Relaxed structures from a DFT study of the aqueous cleavage of the Si-N bond of SiF3-NH2 (a cluster model of silicon nitride) by water (helped by H3PO4); 3 further explicit waters

They can include metastable forms and fragments. Learned potentials proposed many of the starting structures.

The reactants' complex (3 F, 13 H, 1 N, 8 O, 1 P and 1 Si atoms, singlet), relaxed in B3LYP-D4 in a continuum of water:
27
pbc="F F F"
F -2.958 0.937 -0.042
Si -2.463 1.144 1.455
F -3.298 2.396 1.983
F -3.001 -0.111 2.272
N -0.831 1.501 1.61
O 1.748 -1.739 -2.025
O -1.132 -1.271 0.235
P -0.009 -2.078 0.998
O -0.584 -2.83 2.131
O 1.043 -1.016 1.512
O 0.71 -3.008 -0.041
O 0.473 2.009 -0.91
O -0.561 -0.206 -2.084
O 2.47 0.279 -0.259
H -0.591 2.27 2.239
H -1.307 -0.077 -2.689
H 0.939 -1.257 -2.306
H 1.147 -2.545 -0.848
H 1.886 1.033 -0.525
H -0.158 0.737 1.71
H 1.615 -0.538 0.826
H -0.25 0.696 -1.82
H -0.033 2.021 -0.062
H 2.238 -1.053 -1.519
H -0.913 -0.888 -0.678
H 3.302 0.667 0.052
H 0.517 2.927 -1.217

The products' complex (3 F, 13 H, 1 N, 8 O, 1 P and 1 Si atoms, singlet), relaxed in B3LYP-D4 in a continuum of water:
27
pbc="F F F"
F 1.863 -1.247 -1.109
Si 2.406 0.333 -0.622
F 2.909 1.836 -0.059
F 2.29 -0.193 0.946
N -0.508 -2.15 0.146
O 1.048 1.03 -1.301
O -2.135 0.137 -0.221
P -1.872 1.349 0.608
O -1.6 1.015 2.114
O -0.733 2.263 0.061
O -3.07 2.38 0.664
O 0.191 -0.786 2.634
O 3.839 0.129 -1.432
O -0.902 -0.26 -2.657
H -0.908 -3.048 -0.144
H 0.365 -1.959 -0.38
H -3.897 2.033 1.041
H 1.028 -0.535 2.194
H 0.459 0.46 -1.86
H -1.182 -1.373 -0.025
H 0.006 1.798 -0.476
H -0.899 0.303 2.313
H 0.398 -0.87 3.578
H 3.917 -0.716 -1.898
H -1.497 -0.074 -1.895
H -0.293 -2.159 1.153
H -1.223 0.304 -3.376

An intermediate (3 F, 13 H, 1 N, 8 O, 1 P and 1 Si atoms, singlet), relaxed in B3LYP-D4 in a continuum of water:
27
pbc="F F F"
F -1.843 -0.98 2.166
Si -1.161 -0.736 0.657
F -1.574 0.91 0.662
F -0.786 -2.356 0.456
N -2.905 -1.087 -0.108
O -0.534 -0.478 -1.049
O 0.397 -0.378 1.395
P 1.912 -0.337 1.157
O 2.246 1.006 0.405
O 2.57 -0.242 2.606
O 2.532 -1.494 0.463
O 1.381 -1.983 -1.94
O -0.153 1.891 -2.081
O 0.355 2.808 0.491
H -2.911 -1.018 -1.13
H -3.236 -2.028 0.127
H -0.382 0.449 -1.428
H 0.161 -1.111 -1.432
H 1.909 -1.928 -1.103
H -3.612 -0.43 0.238
H 2.232 0.482 3.163
H 0.119 2.445 -1.319
H 1.143 -2.918 -2.038
H -0.424 2.285 0.774
H 0.608 1.888 -2.682
H 1.565 1.745 0.496
H 0.391 3.596 1.055

An intermediate (3 F, 13 H, 1 N, 8 O, 1 P and 1 Si atoms, singlet), relaxed in B3LYP-D4 in a continuum of water:
27
pbc="F F F"
F -1.24 0.04 -2.047
Si -1.338 1.469 -1.112
F -1.811 2.284 -2.442
F -1.297 2.893 -0.224
N -2.418 0.698 0.008
O 1.399 0.064 2.013
O -0.193 -2.674 0.221
P 0.814 -2.244 -0.81
O 1.884 -3.416 -0.911
O 1.49 -0.91 -0.56
O 0.18 -2.237 -2.276
O 0.369 1.327 -0.864
O -1.056 -0.837 1.72
O 1.593 2.571 0.962
H -3.009 -0.044 -0.368
H -0.399 -1.452 -2.407
H 1.059 3.242 1.416
H 1.945 -0.366 2.69
H -0.184 -0.398 1.976
H 2.623 -3.247 -1.521
H 1.627 -0.367 1.153
H 0.832 1.931 -0.153
H 0.823 0.391 -0.828
H -0.753 -1.634 1.12
H -1.569 -0.189 1.088
H 1.611 1.789 1.565
H -2.98 1.317 0.593

An intermediate (3 F, 13 H, 1 N, 8 O, 1 P and 1 Si atoms, singlet), relaxed in B3LYP-D4 in a continuum of water:
27
pbc="F F F"
F -0.539 2.813 -2.229
Si -1.162 1.3 -1.879
F -2.564 1.64 -2.635
F -0.012 0.582 -2.789
N -1.849 -0.47 -1.545
O 0.796 -3.715 1.338
O 1.724 1.157 2.221
P 1.173 -0.219 1.702
O 1.619 -1.335 2.571
O 1.665 -0.288 0.208
O -0.401 -0.161 1.658
O 0.434 -2.276 -0.937
O 0.691 3.25 0.939
O -1.044 1.506 -0.243
H -1.115 -1.122 -1.217
H -2.242 -0.889 -2.394
H 1.091 -2.945 1.878
H -0.014 -4.029 1.77
H 1.375 1.973 1.748
H -2.599 -0.478 -0.845
H 1.245 -1.045 -0.323
H 0.505 -2.92 -0.183
H 0.847 -2.705 -1.702
H 0.341 3.941 1.525
H 1.311 3.706 0.346
H -0.52 2.28 0.078
H -0.755 0.448 0.937

An intermediate (3 F, 13 H, 1 N, 8 O, 1 P and 1 Si atoms, singlet), relaxed in B3LYP-D4 in a continuum of water:
27
pbc="F F F"
F 2.893 -1.216 1.319
Si 1.624 -0.197 1.22
F 2.257 0.426 -0.258
F 0.975 -0.877 2.661
N 1.544 1.379 1.9
O -1.214 2.05 1.698
O 0.33 -0.823 0.325
P -1.17 -1.227 0.418
O -1.57 -2.202 -0.622
O -1.392 -1.796 1.879
O -2.011 0.092 0.284
O -1.264 1.54 -2.059
O 0.892 0.253 -2.511
O 0.026 -2.103 -2.822
H 1.572 1.467 2.914
H 1.421 0.299 -1.67
H -1.55 2.035 2.608
H -1.738 0.876 0.905
H 0.71 -2.788 -2.761
H 2.068 2.131 1.455
H -0.648 -1.564 2.482
H 0.59 -0.738 -2.643
H -1.685 1.059 -1.315
H -0.233 1.89 1.779
H 0.027 0.798 -2.352
H -0.564 -2.239 -2.037
H -1.889 1.475 -2.798

An intermediate (3 F, 13 H, 1 N, 8 O, 1 P and 1 Si atoms, singlet), relaxed in B3LYP-D4 in a continuum of water:
27
pbc="F F F"
F 1.404 -3.241 -0.019
Si 0.377 -1.983 -0.007
F -0.332 -2.518 -1.427
F -1.054 -2.049 0.759
N 1.149 -1.471 1.671
O -1.823 -0.77 -3.105
O 1.648 1.799 -1.008
P 0.407 0.867 -1.1
O -0.754 1.266 -0.249
O 0.112 0.832 -2.629
O 0.917 -0.564 -0.679
O 2.421 2.169 1.409
O -3.225 0.317 -1.031
O 0.074 1.16 2.365
H 2.16 -1.315 1.597
H 1.018 -2.186 2.396
H -2.456 -0.449 -2.411
H -1.436 -1.575 -2.712
H 1.985 1.985 -0.052
H -0.414 1.282 1.517
H -0.672 0.21 -2.892
H 1.614 1.889 1.91
H 2.555 3.103 1.63
H -2.386 0.672 -0.654
H -3.534 -0.339 -0.387
H 0.74 -0.591 2.038
H -0.497 1.501 3.069

An intermediate (3 F, 13 H, 1 N, 8 O, 1 P and 1 Si atoms, singlet), relaxed in B3LYP-D4 in a continuum of water:
27
pbc="F F F"
F 2.364 0.879 2.418
Si 0.76 0.887 1.914
F 0.319 -0.287 3.041
F 0.355 2.141 2.966
N -1.075 0.902 1.305
O 1.122 1.948 0.569
O 1.393 -0.335 -1.807
P 0.381 0.519 -2.496
O -0.998 -0.178 -2.727
O 0.735 0.88 -3.996
O 0.155 1.873 -1.75
O -0.27 -2.862 0.871
O -1.956 -1.259 -0.59
O 1.128 -0.575 0.79
H -1.708 0.795 2.103
H -1.423 -1.959 -0.143
H 0.568 1.922 -0.789
H 2.047 2.231 0.542
H 0.638 -1.431 0.92
H -1.384 -0.639 -1.903
H 1.537 1.419 -4.109
H -0.617 -3.176 1.723
H 0.184 -3.625 0.48
H -1.335 0.166 0.631
H -2.866 -1.589 -0.632
H 1.259 -0.446 -0.198
H -1.314 1.797 0.867
